Relaxed structures from a DFT study of these cases:
- MoCl5 adsorbed on a full inhibitor layer of aniline (bound by aniline + OH* → C6H6N* + H2O; 3.6 per nm²) on wurtzite CoO(0001) with 5.7 bridging OH per nm² (a model of cobalt's native oxide)
- the reaction MoCl5 → MoCl4* + Cl* at a full inhibitor layer of aniline (bound by aniline + OH* → C6H6N* + H2O; 3.6 per nm²) on wurtzite CoO(0001) with 5.7 bridging OH per nm² (a model of cobalt's native oxide)
- the reaction MoCl5 → MoCl5* (between the inhibitors) at a full inhibitor layer of aniline (bound by aniline + OH* → C6H6N* + H2O; 3.6 per nm²) on wurtzite CoO(0001) with 5.7 bridging OH per nm² (a model of cobalt's native oxide)
- the reaction [C6H5N]H* + MoCl5 → [C6H5N]MoCl4* + HCl at a full inhibitor layer of aniline (bound by aniline + OH* → C6H6N* + H2O; 3.6 per nm²) on wurtzite CoO(0001) with 5.7 bridging OH per nm² (a model of cobalt's native oxide)
- MoCl5 adsorbed on a full inhibitor layer of aniline (bound by aniline + OH* → C6H6N* + H2O; 3.6 per nm²), less one molecule per cell, on wurtzite CoO(0001) with 5.7 bridging OH per nm² (a model of cobalt's native oxide)
- the reaction MoCl5 → MoCl4* + Cl* at a full inhibitor layer of aniline (bound by aniline + OH* → C6H6N* + H2O; 3.6 per nm²), less one molecule per cell, on wurtzite CoO(0001) with 5.7 bridging OH per nm² (a model of cobalt's native oxide)
- the reaction [C6H6N]* + MoCl5 → Cl* + [C6H6N]MoCl4 at a full inhibitor layer of aniline (bound by aniline + OH* → C6H6N* + H2O; 3.6 per nm²), less one molecule per cell, on wurtzite CoO(0001) with 5.7 bridging OH per nm² (a model of cobalt's native oxide)

They can include metastable forms and reference structures, such as a clean host or a free molecule. Learned potentials proposed many of the starting structures, and made any amorphous part.

A slab (C30Cl5Co48H41MoN5O51, net moment 3 μB), relaxed in r2SCAN+rVV10 with the first 40 atoms held:
181
Lattice="12.7368 0 0 -6.3684 11.0304 0 0 0 27.5" pbc="T T F"
H 1.754 0.906 6
H 8.122 0.905 6.001
H 0.161 3.662 6
H 6.529 3.664 6.001
H -1.429 6.42 6.001
H 4.937 6.42 6
H -3.023 9.176 6.001
H 3.343 9.177 6.001
O 1.616 0.841 6.953
O 7.983 0.842 6.953
O 4.662 0.851 7.036
O 11.029 0.853 7.035
O 0.023 3.599 6.952
O 3.07 3.609 7.035
O 6.391 3.6 6.953
O 9.437 3.61 7.036
O -1.568 6.356 6.953
O 1.477 6.366 7.035
O 4.799 6.357 6.953
O 7.845 6.368 7.035
O -3.161 9.113 6.953
O -0.115 9.124 7.035
O 3.206 9.114 6.953
O 6.253 9.125 7.036
Co -0.131 1.685 7.573
Co 6.237 1.686 7.574
Co -1.722 4.443 7.574
Co 4.645 4.444 7.574
Co -3.314 7.199 7.574
Co 3.053 7.201 7.574
Co -4.906 9.958 7.574
Co 1.461 9.959 7.574
Co 3.227 1.888 7.74
Co 9.595 1.89 7.74
Co 1.635 4.645 7.739
Co 8.002 4.647 7.74
Co 0.044 7.403 7.741
Co 6.411 7.405 7.739
Co -1.549 10.16 7.74
Co 4.818 10.162 7.739
O 6.372 1.893 9.491
O 4.673 4.523 9.533
O -3.173 7.382 9.525
O 3.186 7.351 9.485
O 1.499 10.041 9.522
O -4.783 10.148 9.53
O -0.051 1.831 9.551
O -1.649 4.576 9.564
O 3.146 1.825 9.703
O 9.534 1.852 9.674
O 1.552 4.556 9.699
O 7.966 4.628 9.688
O -0.024 7.343 9.705
O 6.352 7.414 9.675
O -1.557 10.094 9.703
O 4.779 10.156 9.671
Co 7.918 0.875 10.102
Co 4.751 6.387 10.097
Co 3.152 9.199 10.101
Co 4.815 0.949 10.234
Co 6.321 3.71 10.185
Co 1.618 6.436 10.236
Co -3.223 9.212 10.232
Co 1.512 0.918 10.278
Co -0.078 3.642 10.27
Co -1.647 6.41 10.26
Co 7.975 6.5 10.264
Co 6.383 9.279 10.347
Co 11.108 0.955 10.389
Co 3.13 3.654 10.414
Co 9.52 3.669 10.397
Co -0.007 9.162 10.454
O 7.905 0.671 11.991
O 4.84 6.264 12.012
O 3.227 9.081 11.996
O 6.372 3.731 12.115
O 4.949 1.026 12.17
O -0.07 3.599 12.248
O -1.611 6.377 12.231
O 1.779 6.46 12.166
O 7.949 6.604 12.213
O -3.177 9.209 12.158
O 1.508 0.927 12.251
O 11.055 0.942 12.319
O 6.416 9.37 12.284
O 3.02 3.612 12.432
O 9.395 3.583 12.357
O -0.036 9.063 12.488
Co 6.598 1.899 12.718
Co 3.38 7.336 12.733
Co 6.258 7.439 12.693
Co 3.219 1.711 12.792
Co -1.716 4.528 12.759
Co 4.744 4.533 12.785
Co 1.697 9.952 12.787
Co 7.885 4.766 12.875
Co 0.082 7.134 12.925
Co -3.151 7.427 12.923
Co -1.623 10.189 12.856
Co -0.075 1.766 12.964
Co 1.436 4.686 12.959
Co 4.681 10.069 13.015
Co 9.259 1.63 13.125
Co -4.699 10.162 13.11
O 3.369 0.085 14.04
O 4.772 8.089 13.975
O 3.067 10.765 14.053
H 7.379 8.303 14.285
N 7.734 2.167 14.405
H -1.169 3.784 14.379
H 0.432 10.673 14.439
H 5.49 3.431 14.485
N 0.608 5.817 14.451
H 7.835 3.148 14.671
N 7.474 5.224 14.728
N -2.883 7.695 14.808
N -0.413 1.676 14.855
C 5.194 4.407 14.883
H 1.362 6.308 14.934
H 4.753 7.887 14.92
H 3.463 0.078 15.001
H 2.994 10.731 15.024
H 11.338 1.526 15.079
H 2.193 1.812 15.06
C -1.407 4.596 15.087
C -4.941 8.898 15.097
H 3.157 3.795 15.176
H 8.131 5.86 15.175
C 6.558 0.228 15.324
C 6.26 5.272 15.31
H -2.089 7.321 15.318
C -0.385 5.514 15.39
C 7.061 1.525 15.458
C 3.924 4.49 15.491
H 5.931 9.898 15.52
C -3.676 8.462 15.592
H 9.55 3.597 15.741
C 6.922 9.654 15.891
C 0.273 1.971 15.998
C 1.679 2.023 15.993
C -2.454 4.361 15.977
Cl 2.216 8.455 16.16
H -0.955 9.665 16.156
C -0.595 10.676 16.307
C 5.974 6.143 16.395
C 3.663 5.386 16.499
C 6.794 2.198 16.662
C -0.424 6.131 16.65
H 7.196 3.194 16.809
H 6.772 6.769 16.784
H 0.379 6.796 16.944
C -3.344 8.85 16.912
H 2.693 5.439 16.976
C 4.725 6.174 16.975
C 2.389 2.284 17.148
H 3.472 2.295 17.12
Cl 9.737 0.222 17.205
C -0.388 2.232 17.22
C -2.516 5.033 17.187
C -5.438 10.061 17.155
H 11.27 2.196 17.253
H -2.411 8.503 17.341
C 5.47 0.345 17.466
C -1.468 5.885 17.53
C 6.008 1.618 17.642
C -4.203 9.632 17.658
H 4.56 6.812 17.833
H -6.108 10.651 17.762
H 9.41 4.845 17.88
H -1.511 10.926 18.236
C 1.721 2.54 18.344
Mo 2.675 9.21 18.315
C 0.327 2.52 18.365
H -1.449 6.364 18.503
H 5.816 2.164 18.559
H -3.922 9.908 18.668
H 2.281 2.761 19.244
Cl 1.943 7.132 19.18
Cl 4.717 9.017 19.249
H -0.206 2.726 19.285
Cl 1.287 10.334 19.673

A slab (C30Cl5Co48H41MoN5O51, net moment 3 μB), relaxed in r2SCAN+rVV10 with the first 40 atoms held:
181
Lattice="12.7368 0 0 -6.3684 11.0304 0 0 0 27.5" pbc="T T F"
H 1.754 0.906 6
H 8.122 0.905 6.001
H 0.161 3.662 6
H 6.529 3.664 6.001
H -1.429 6.42 6.001
H 4.937 6.42 6
H -3.023 9.176 6.001
H 3.343 9.177 6.001
O 1.616 0.841 6.953
O 7.983 0.842 6.953
O 4.662 0.851 7.036
O 11.029 0.853 7.035
O 0.023 3.599 6.952
O 3.07 3.609 7.035
O 6.391 3.6 6.953
O 9.437 3.61 7.036
O -1.568 6.356 6.953
O 1.477 6.366 7.035
O 4.799 6.357 6.953
O 7.845 6.368 7.035
O -3.161 9.113 6.953
O -0.115 9.124 7.035
O 3.206 9.114 6.953
O 6.253 9.125 7.036
Co -0.131 1.685 7.573
Co 6.237 1.686 7.574
Co -1.722 4.443 7.574
Co 4.645 4.444 7.574
Co -3.314 7.199 7.574
Co 3.053 7.201 7.574
Co -4.906 9.958 7.574
Co 1.461 9.959 7.574
Co 3.227 1.888 7.74
Co 9.595 1.89 7.74
Co 1.635 4.645 7.739
Co 8.002 4.647 7.74
Co 0.044 7.403 7.741
Co 6.411 7.405 7.739
Co -1.549 10.16 7.74
Co 4.818 10.162 7.739
O 6.372 1.893 9.49
O 4.673 4.524 9.533
O -3.171 7.381 9.524
O 3.188 7.351 9.485
O 1.5 10.041 9.521
O -4.781 10.149 9.53
O -0.05 1.831 9.552
O -1.648 4.576 9.565
O 3.146 1.825 9.703
O 9.536 1.851 9.674
O 1.552 4.555 9.7
O 7.967 4.627 9.687
O -0.022 7.343 9.704
O 6.354 7.414 9.675
O -1.556 10.094 9.702
O 4.78 10.156 9.671
Co 7.918 0.876 10.101
Co 4.752 6.388 10.098
Co 3.152 9.199 10.102
Co 4.815 0.949 10.236
Co 6.321 3.71 10.185
Co 1.619 6.436 10.236
Co -3.222 9.212 10.23
Co 1.512 0.918 10.279
Co -0.077 3.642 10.272
Co -1.645 6.411 10.26
Co 7.977 6.499 10.262
Co 6.385 9.279 10.346
Co 11.11 0.954 10.391
Co 3.131 3.653 10.414
Co 9.521 3.668 10.397
Co -0.006 9.162 10.453
O 7.905 0.675 11.99
O 4.84 6.266 12.013
O 3.225 9.082 11.996
O 6.373 3.732 12.114
O 4.946 1.026 12.172
O -1.606 6.378 12.229
O 1.78 6.459 12.166
O 7.949 6.601 12.21
O -3.176 9.205 12.156
O 1.503 0.927 12.254
O 11.059 0.939 12.32
O -0.07 3.598 12.25
O 6.419 9.368 12.283
O 3.019 3.611 12.431
O 9.396 3.583 12.358
O -0.034 9.065 12.487
Co 6.596 1.899 12.719
Co 3.379 7.338 12.732
Co 6.261 7.438 12.694
Co 3.214 1.709 12.792
Co -1.715 4.53 12.757
Co 4.743 4.533 12.781
Co 1.696 9.957 12.787
Co 7.886 4.766 12.877
Co 0.085 7.137 12.926
Co -3.151 7.422 12.923
Co -1.624 10.187 12.852
Co -0.077 1.765 12.972
Co 1.436 4.687 12.958
Co 4.682 10.066 13.019
Co 9.26 1.634 13.124
Co -4.698 10.158 13.11
O 3.366 0.08 14.038
O 4.771 8.095 13.974
O 3.065 10.768 14.051
H 7.375 8.283 14.295
N 7.732 2.171 14.404
H -1.163 3.788 14.375
H 0.422 10.682 14.44
H 5.488 3.431 14.476
N 0.609 5.82 14.453
H 7.833 3.153 14.668
N 7.468 5.228 14.727
N -2.883 7.688 14.808
N -0.413 1.686 14.863
C 5.191 4.404 14.88
H 1.364 6.31 14.937
H 4.745 7.904 14.92
H 3.451 0.065 15
H 2.994 10.737 15.022
H 11.339 1.536 15.091
H 2.193 1.795 15.063
C -1.405 4.597 15.085
C -4.941 8.888 15.099
H 3.154 3.788 15.168
H 8.125 5.862 15.178
C 6.559 0.235 15.329
C 6.255 5.269 15.311
H -2.087 7.315 15.316
C -0.384 5.516 15.39
C 7.066 1.53 15.462
C 3.92 4.482 15.487
H 5.932 9.893 15.522
C -3.674 8.458 15.59
H 9.554 3.593 15.734
C 6.925 9.652 15.889
C 0.279 1.976 16.004
C 1.685 2.014 15.996
C -2.453 4.359 15.972
Cl 2.216 8.458 16.158
H -0.951 9.673 16.168
C -0.586 10.682 16.318
C 5.967 6.133 16.402
C 3.657 5.373 16.499
C 6.81 2.201 16.669
C -0.428 6.133 16.651
H 7.215 3.197 16.814
H 6.763 6.759 16.795
H 0.373 6.798 16.947
C -3.336 8.856 16.906
H 2.685 5.423 16.975
C 4.717 6.159 16.98
C 2.402 2.273 17.147
H 3.484 2.273 17.116
C -5.428 10.07 17.148
Cl 9.765 0.219 17.191
C -0.376 2.247 17.229
C -2.519 5.031 17.182
H 11.282 2.22 17.266
H -2.401 8.513 17.334
C 5.491 0.349 17.482
C -1.474 5.885 17.527
C -4.191 9.646 17.648
C 6.032 1.621 17.655
H 4.551 6.791 17.842
H -6.094 10.667 17.753
H 9.406 4.84 17.874
C 1.74 2.544 18.343
Mo 2.69 9.214 18.309
H -1.484 10.929 18.257
C 0.346 2.537 18.368
H -1.458 6.365 18.5
H 5.849 2.166 18.574
H -3.905 9.931 18.655
H 2.304 2.768 19.24
Cl 1.937 7.146 19.176
Cl 4.733 9.001 19.233
H -0.182 2.757 19.288
Cl 1.332 10.357 19.684

A slab (C30Cl5Co48H41MoN5O51, net moment 3 μB), relaxed in r2SCAN+rVV10 with the first 40 atoms held:
181
Lattice="12.7368 0 0 -6.3684 11.0304 0 0 0 27.5" pbc="T T F"
H 1.754 0.906 6
H 8.122 0.905 6.001
H 0.161 3.662 6
H 6.529 3.664 6.001
H -1.429 6.42 6.001
H 4.937 6.42 6
H -3.023 9.176 6.001
H 3.343 9.177 6.001
O 1.616 0.841 6.953
O 7.983 0.842 6.953
O 4.662 0.851 7.036
O 11.029 0.853 7.035
O 0.023 3.599 6.952
O 3.07 3.609 7.035
O 6.391 3.6 6.953
O 9.437 3.61 7.036
O -1.568 6.356 6.953
O 1.477 6.366 7.035
O 4.799 6.357 6.953
O 7.845 6.368 7.035
O -3.161 9.113 6.953
O -0.115 9.124 7.035
O 3.206 9.114 6.953
O 6.253 9.125 7.036
Co -0.131 1.685 7.573
Co 6.237 1.686 7.574
Co -1.722 4.443 7.574
Co 4.645 4.444 7.574
Co -3.314 7.199 7.574
Co 3.053 7.201 7.574
Co -4.906 9.958 7.574
Co 1.461 9.959 7.574
Co 3.227 1.888 7.74
Co 9.595 1.89 7.74
Co 1.635 4.645 7.739
Co 8.002 4.647 7.74
Co 0.044 7.403 7.741
Co 6.411 7.405 7.739
Co -1.549 10.16 7.74
Co 4.818 10.162 7.739
O -0.12 1.846 9.537
O 6.325 1.869 9.507
O 4.665 4.569 9.541
O -3.128 7.409 9.489
O 3.235 7.355 9.495
O 1.538 10.041 9.524
O -4.828 10.144 9.525
O -1.679 4.557 9.561
O 3.176 1.81 9.704
O 9.503 1.859 9.679
O 1.517 4.543 9.7
O 7.955 4.638 9.683
O 0.025 7.354 9.695
O 6.384 7.407 9.686
O -1.497 10.117 9.692
O 4.809 10.132 9.69
Co 7.892 0.873 10.107
Co 6.31 3.704 10.144
Co 3.171 9.195 10.138
Co -3.19 9.258 10.108
Co 1.478 0.951 10.167
Co -1.61 6.409 10.188
Co 1.659 6.433 10.219
Co 4.792 6.416 10.191
Co -0.117 3.638 10.294
Co 8.026 6.521 10.252
Co 4.808 0.923 10.361
Co 11.063 0.935 10.39
Co 3.12 3.651 10.366
Co 9.492 3.673 10.422
Co 6.384 9.236 10.424
Co 0.025 9.171 10.475
O 7.836 0.689 12.004
O 3.2 9.116 12.037
O -3.208 9.317 12.014
O 1.39 1.053 12.113
O 6.341 3.735 12.081
O -1.532 6.338 12.124
O 4.937 6.342 12.117
O 1.874 6.438 12.148
O 8.167 6.655 12.171
O 4.873 0.93 12.309
O 10.942 0.907 12.318
O -0.126 3.588 12.282
O 3.011 3.604 12.394
O 9.305 3.612 12.388
O 6.397 9.261 12.394
O -0.015 9.035 12.474
Co 6.505 1.894 12.722
Co 4.698 4.552 12.668
Co -2.96 7.566 12.748
Co 3.13 1.699 12.781
Co -1.759 4.503 12.763
Co 7.807 4.847 12.839
Co 3.431 7.377 12.774
Co 1.648 9.982 12.815
Co -4.743 10.25 12.751
Co 1.427 4.67 12.874
Co 0.148 7.099 12.858
Co -0.201 1.759 12.961
Co 6.462 7.334 13.043
Co 9.18 1.645 13.145
Co 4.65 10.055 13.108
Co -1.717 10.052 13.178
O 3.027 0.082 14.001
O 4.721 8.177 14.083
O 2.973 10.787 14.128
H 5.458 3.707 14.211
H -2.16 5.777 14.322
N 7.647 2.272 14.38
N 0.552 5.791 14.37
N 7.062 5.845 14.448
N -2.073 8.328 14.418
H 7.834 3.254 14.578
H -1.149 7.934 14.609
H 0.154 10.88 14.604
N -0.52 1.248 14.786
C 5.105 4.48 14.908
H 1.362 6.113 14.9
H -4.634 9.04 14.857
H 2.902 0.124 14.958
H 11.256 0.955 14.967
C -1.701 5.041 14.99
H 7.758 6.374 14.976
H 4.566 8.09 15.031
H 1.893 2.186 15.081
H 2.804 10.739 15.087
C -0.323 5.164 15.267
C 6.03 5.468 15.301
H 3.378 3.336 15.403
C 6.383 0.49 15.479
C 6.997 1.748 15.513
C -2.76 8.303 15.644
C 4.029 4.135 15.728
H 9.127 4.336 15.659
C -4.097 8.716 15.748
C 0.21 1.186 15.937
C 10.19 4.355 15.871
C 1.518 1.704 15.98
Cl 1.854 8.195 16.098
C 0.143 4.633 16.475
H -1.159 10.065 16.521
C 5.664 0.015 16.564
C 5.849 6.055 16.563
C 6.888 2.494 16.693
H 1.184 4.773 16.737
H 7.361 3.469 16.752
H -1.094 7.519 16.767
C -2.124 7.863 16.818
H 6.57 6.786 16.911
C -2.056 3.778 17.025
C 3.85 4.745 16.952
C -4.744 8.744 16.975
H 6.969 9.096 17.025
H 11.411 0.238 17.122
C -0.315 0.629 17.123
C 2.278 1.632 17.131
H 3.292 2.012 17.14
C -0.707 3.961 17.337
C 4.788 5.687 17.372
Cl 2.722 11.028 17.397
H 3.038 4.471 17.61
C 5.543 0.78 17.718
H 10.027 3.232 17.694
C 6.17 2.018 17.778
C -2.781 7.877 18.039
C -4.094 8.33 18.132
C 0.438 0.591 18.28
C 1.744 1.075 18.293
H -0.308 3.565 18.263
H 4.681 6.138 18.35
Mo 2.33 8.816 18.278
H 4.987 0.397 18.564
H 6.104 2.622 18.676
H -2.253 7.537 18.923
Cl 1.85 6.626 19.033
Cl 4.478 8.764 19.003
H -4.606 8.356 19.086
H 0.004 0.16 19.175
H 2.341 1.026 19.195
Cl 0.818 9.651 19.717

A slab (C30Co48H41N5O51), relaxed in r2SCAN+rVV10 with the first 40 atoms held:
175
Lattice="12.7368 0 0 -6.3684 11.0304 0 0 0 27.5" pbc="T T F"
H 1.754 0.906 6
H 8.122 0.905 6.001
H 0.161 3.662 6
H 6.529 3.664 6.001
H -1.429 6.42 6.001
H 4.937 6.42 6
H -3.023 9.176 6.001
H 3.343 9.177 6.001
O 1.616 0.841 6.953
O 7.983 0.842 6.953
O 4.662 0.851 7.036
O 11.029 0.853 7.035
O 0.023 3.599 6.952
O 3.07 3.609 7.035
O 6.391 3.6 6.953
O 9.437 3.61 7.036
O -1.568 6.356 6.953
O 1.477 6.366 7.035
O 4.799 6.357 6.953
O 7.845 6.368 7.035
O -3.161 9.113 6.953
O -0.115 9.124 7.035
O 3.206 9.114 6.953
O 6.253 9.125 7.036
Co -0.131 1.685 7.573
Co 6.237 1.686 7.574
Co -1.722 4.443 7.574
Co 4.645 4.444 7.574
Co -3.314 7.199 7.574
Co 3.053 7.201 7.574
Co -4.906 9.958 7.574
Co 1.461 9.959 7.574
Co 3.227 1.888 7.74
Co 9.595 1.89 7.74
Co 1.635 4.645 7.739
Co 8.002 4.647 7.74
Co 0.044 7.403 7.741
Co 6.411 7.405 7.739
Co -1.549 10.16 7.74
Co 4.818 10.162 7.739
O -0.12 1.854 9.532
O 6.323 1.87 9.51
O 4.675 4.56 9.547
O 3.246 7.35 9.491
O -3.136 7.409 9.494
O 1.54 10.044 9.523
O -4.829 10.146 9.522
O -1.676 4.563 9.561
O 3.183 1.811 9.703
O 9.5 1.868 9.677
O 1.523 4.542 9.701
O 7.943 4.638 9.689
O 0.027 7.352 9.693
O 6.38 7.409 9.69
O -1.504 10.12 9.693
O 4.824 10.146 9.684
Co 7.894 0.879 10.102
Co 3.19 9.199 10.123
Co -3.198 9.262 10.108
Co 1.475 0.956 10.164
Co 6.31 3.694 10.174
Co -1.611 6.413 10.188
Co 1.666 6.434 10.202
Co 4.795 6.406 10.195
Co -0.115 3.635 10.297
Co 8.019 6.52 10.255
Co 4.807 0.925 10.366
Co 11.066 0.945 10.404
Co 3.123 3.647 10.365
Co 9.492 3.679 10.414
Co 6.385 9.242 10.427
Co 0.025 9.173 10.454
O 7.837 0.686 12.002
O 3.247 9.115 12.025
O -3.225 9.328 12.016
O 1.42 1.09 12.1
O 6.347 3.697 12.122
O 4.946 6.31 12.128
O -1.531 6.361 12.132
O 1.879 6.455 12.134
O 8.147 6.65 12.184
O 4.875 0.925 12.322
O 10.908 0.933 12.313
O -0.105 3.615 12.284
O 3.022 3.623 12.403
O 9.308 3.641 12.387
O 6.412 9.266 12.399
O -0.033 9.044 12.458
Co -1.744 4.513 12.74
Co 4.717 4.526 12.695
Co -2.981 7.573 12.736
Co 1.661 9.95 12.738
Co -4.75 10.291 12.75
Co 3.131 1.722 12.793
Co 6.511 1.851 12.766
Co 7.805 4.838 12.845
Co 0.159 7.123 12.84
Co 3.45 7.382 12.751
Co 1.435 4.692 12.851
Co -0.171 1.78 13.017
Co 6.452 7.338 13.033
Co 9.205 1.653 13.091
Co 4.695 10.082 13.134
Co -1.725 10.059 13.154
O 3.041 0.11 14.019
O 4.738 8.141 14.092
O 2.951 10.721 14.119
H 5.408 3.659 14.3
H -2.1 5.843 14.315
N 7.677 2.224 14.411
N 0.592 5.859 14.387
N -2.089 8.346 14.413
N 7.042 5.806 14.467
H 7.825 3.214 14.602
H -1.173 7.929 14.584
N -0.589 1.029 14.747
H 0.31 10.785 14.687
H 11.151 0.854 14.849
H 1.437 6.114 14.895
H -4.622 9.131 14.884
H 2.864 0.11 14.968
C 5.103 4.43 15.023
C -1.656 5.105 14.987
H 7.727 6.371 14.971
H 4.684 8.012 15.044
H 2.705 10.708 15.05
H 1.829 1.875 15.311
C -0.274 5.188 15.255
C 6.02 5.458 15.335
C 6.657 0.348 15.602
C 7.187 1.648 15.59
H 3.396 3.285 15.627
H 9.163 4.418 15.632
C -2.763 8.326 15.64
C -2.511 4.402 15.842
C -4.086 8.779 15.764
C 4.046 4.117 15.879
C 0.009 0.978 15.98
C 1.329 1.432 16.168
C 0.195 4.555 16.413
H 1.254 4.601 16.636
C 5.829 6.135 16.555
H -1.132 7.443 16.734
H -0.703 9.844 16.716
C -0.278 10.839 16.748
C 7.141 2.371 16.794
H 7.523 3.387 16.815
H 6.54 6.903 16.837
C -2.14 7.842 16.805
H 11.032 0.191 17.027
C -2.023 3.758 16.962
C -4.716 8.826 16.999
C 12.067 0.511 17.126
C 3.865 4.812 17.063
H 7.021 9.239 17.059
C -0.661 3.858 17.248
C 1.95 1.383 17.406
C 4.776 5.817 17.394
H 2.975 1.73 17.507
H 10.052 3.202 17.614
H 3.07 4.546 17.747
C 6.038 0.545 17.926
C 6.575 1.829 17.938
C -2.785 7.862 18.031
H -0.255 3.361 18.122
C -4.075 8.373 18.145
H 4.671 6.351 18.333
C -0.055 0.489 18.368
C 1.266 0.907 18.522
H 5.583 0.124 18.814
H 6.542 2.424 18.843
H -2.271 7.48 18.905
H -4.57 8.421 19.107
H 12.125 0.137 19.229
H 1.749 0.869 19.49

A slab (C30Cl5Co48H41MoN5O51, net moment 3 μB), relaxed in r2SCAN+rVV10 with the first 40 atoms held:
181
Lattice="12.7368 0 0 -6.3684 11.0304 0 0 0 27.5" pbc="T T F"
H 1.754 0.906 6
H 8.122 0.905 6.001
H 0.161 3.662 6
H 6.529 3.664 6.001
H -1.429 6.42 6.001
H 4.937 6.42 6
H -3.023 9.176 6.001
H 3.343 9.177 6.001
O 1.616 0.841 6.953
O 7.983 0.842 6.953
O 4.662 0.851 7.036
O 11.029 0.853 7.035
O 0.023 3.599 6.952
O 3.07 3.609 7.035
O 6.391 3.6 6.953
O 9.437 3.61 7.036
O -1.568 6.356 6.953
O 1.477 6.366 7.035
O 4.799 6.357 6.953
O 7.845 6.368 7.035
O -3.161 9.113 6.953
O -0.115 9.124 7.035
O 3.206 9.114 6.953
O 6.253 9.125 7.036
Co -0.131 1.685 7.573
Co 6.237 1.686 7.574
Co -1.722 4.443 7.574
Co 4.645 4.444 7.574
Co -3.314 7.199 7.574
Co 3.053 7.201 7.574
Co -4.906 9.958 7.574
Co 1.461 9.959 7.574
Co 3.227 1.888 7.74
Co 9.595 1.89 7.74
Co 1.635 4.645 7.739
Co 8.002 4.647 7.74
Co 0.044 7.403 7.741
Co 6.411 7.405 7.739
Co -1.549 10.16 7.74
Co 4.818 10.162 7.739
O 6.334 1.842 9.515
O -3.147 7.436 9.494
O 3.271 7.36 9.504
O 1.523 10.016 9.53
O -4.843 10.157 9.522
O -0.095 1.838 9.558
O -1.658 4.599 9.556
O 4.678 4.563 9.555
O 3.146 1.798 9.719
O 9.478 1.846 9.682
O 1.555 4.508 9.686
O 7.939 4.614 9.679
O -0.017 7.311 9.669
O 6.388 7.363 9.672
O -1.576 10.118 9.68
O 4.726 10.162 9.676
Co 7.878 0.837 10.138
Co 1.649 6.417 10.102
Co 6.304 3.675 10.177
Co 4.812 6.396 10.238
Co 8.044 6.502 10.249
Co 3.145 9.178 10.205
Co -3.247 9.258 10.197
Co 1.478 0.924 10.259
Co -0.104 3.657 10.259
Co -1.665 6.445 10.27
Co 6.335 9.228 10.304
Co 4.794 0.918 10.354
Co 11.064 0.957 10.373
Co 3.15 3.636 10.399
Co 9.516 3.685 10.353
Co -0.043 9.146 10.379
O 1.855 6.444 12.01
O 7.94 0.588 12.055
O 6.381 3.635 12.108
O -3.302 9.366 12.087
O 1.376 0.953 12.232
O -0.066 3.653 12.242
O 5.025 6.307 12.187
O -1.607 6.441 12.198
O 8.221 6.562 12.156
O 3.218 9.124 12.156
O 6.229 9.241 12.205
O 4.921 0.922 12.298
O 9.447 3.609 12.33
O -0.149 9 12.326
O 10.97 0.979 12.351
O 3.089 3.588 12.428
Co 3.435 7.292 12.681
Co 3.152 1.662 12.789
Co 6.585 1.802 12.766
Co 4.801 4.505 12.843
Co -1.684 4.597 12.755
Co 1.514 4.698 12.848
Co 7.895 4.743 12.787
Co 0.149 7.1 12.793
Co 1.538 9.836 12.764
Co 4.697 10.136 12.919
Co 9.251 1.717 12.97
Co -0.126 1.853 12.967
Co 6.568 7.315 12.975
Co -3.146 7.668 13.038
Co -4.858 10.127 13.028
Co -1.738 10.05 13.13
O 3.121 0.136 14.076
O 7.669 8.477 14.155
H 5.626 3.373 14.323
H -1.953 5.814 14.3
N 0.723 5.87 14.324
N 7.851 2.175 14.383
H 8.097 3.16 14.508
N 7.276 5.512 14.469
H -1.048 7.995 14.462
N -1.969 8.434 14.515
N -0.569 1.871 14.817
H 1.559 6.247 14.777
H 5.954 0.319 14.859
H 7.917 6.171 14.905
Cl 4.007 7.14 14.869
O 4.54 10.116 14.903
H 3.157 0.2 15.036
H 11.157 1.873 14.965
C 5.348 4.153 15.038
Cl 1.471 9.301 14.987
C -1.495 5.217 15.097
H 7.746 8.382 15.111
H 2.009 2.04 15.197
C -0.111 5.334 15.31
H 5.423 10.261 15.285
C 6.334 5.114 15.381
C 7.308 1.792 15.642
H 3.629 3.058 15.67
C 6.294 0.841 15.751
C 4.329 3.836 15.944
H 9.328 4.77 15.932
C -2.187 8.568 15.905
H -4.064 9.655 15.862
C 0.06 1.701 16.009
C 1.463 1.794 16.101
C -2.34 4.769 16.112
Mo 3.542 9.095 16.335
H -0.298 7.66 16.399
C -3.32 9.171 16.478
C 0.396 4.954 16.56
H 8.468 3.212 16.749
H 1.46 5.049 16.742
C 6.267 5.687 16.663
C 7.683 2.471 16.806
C -1.214 8.077 16.795
C 5.699 0.558 16.972
H 7.016 6.418 16.952
H -1.433 10.824 17.031
H 10.988 1.375 17.13
C -0.67 1.438 17.187
C 4.241 4.462 17.167
C 2.104 1.609 17.309
C -1.83 4.421 17.348
Cl 5.698 8.953 17.326
H 3.185 1.685 17.371
C 5.24 5.376 17.527
C -0.454 4.529 17.564
Cl 2.549 7.473 17.698
Cl 2.841 10.768 17.716
H 3.442 4.225 17.858
C -3.492 9.211 17.859
C 7.063 2.222 18.02
C 6.072 1.255 18.115
H 10.251 4.096 18.146
C -1.382 8.133 18.166
H -4.393 9.666 18.252
C -0.022 1.239 18.39
C 1.366 1.326 18.462
H -0.039 4.274 18.532
H 5.197 5.867 18.491
C -2.535 8.687 18.716
H -0.597 7.742 18.804
H 7.367 2.782 18.896
H 5.598 1.037 19.064
H 12.131 1.006 19.272
H 1.877 1.169 19.404
H -2.677 8.721 19.789
